Relaxed point defects in Hf2N (P42/mnm)

Each is one defect in a periodic cell, named by the atoms that it adds and removes. Nearby atoms may have rearranged, and its site needn't be the most stable one. Unless it was free, the lattice is the bulk crystal's, which may come from another functional.

Nb in place of one Hf atom (Hf31N16Nb), relaxed in r2SCAN:
48
Lattice="5.3247 5.3247 -6.4992 5.3247 -5.3247 -6.4992 -5.3247 -5.3247 -6.4992" pbc="T T T"
Hf 4.288 -4.186 -17.879
Hf 3.732 -6.869 -16.25
Hf 4.27 -4.207 -14.621
N 2.665 -2.665 -14.623
Hf 3.716 -6.883 -12.996
N 0.002 -5.325 -12.997
Hf 1.603 -3.776 -12.997
Hf 3.739 -1.558 -12.997
Hf 9.067 -1.531 -12.996
N 5.327 0 -12.997
Hf 1.057 -6.457 -11.38
Hf -1.059 -4.21 -11.368
Hf 4.27 -4.207 -11.372
N 2.665 -2.665 -11.37
Hf 1.088 -1.092 -11.378
Hf 6.39 -1.114 -11.368
Hf 4.243 1.104 -11.38
N 0.008 0.006 -9.753
Hf 1.608 1.554 -9.751
Hf -1.595 -6.874 -9.748
Hf 3.732 -6.869 -9.743
N 0.002 -5.326 -9.747
Hf 1.6 -3.777 -9.747
Hf 3.729 -1.549 -9.746
N 5.327 -0.001 -9.747
Hf 6.925 1.548 -9.747
Hf 1.066 -6.439 -8.126
Hf -1.081 -4.22 -8.114
Hf 4.288 -4.186 -8.114
N -2.654 -2.657 -8.119
N 2.66 -2.663 -8.123
Hf 1.068 -1.108 -8.122
Hf 6.382 -1.133 -8.114
Hf 4.265 1.115 -8.126
N 2.672 2.669 -8.119
N -5.298 -5.301 -6.497
Nb -3.717 -3.773 -6.497
Hf 1.604 -3.777 -6.497
Hf 3.715 -1.534 -6.497
N -0.001 -0.002 -6.497
Hf 1.606 1.552 -6.497
N -2.654 -2.657 -4.876
N 2.66 -2.663 -4.872
Hf 1.068 -1.109 -4.873
N 2.672 2.669 -4.876
N 0.008 0.006 -3.241
Hf 1.608 1.554 -3.244
Hf 1.088 -1.092 -1.616
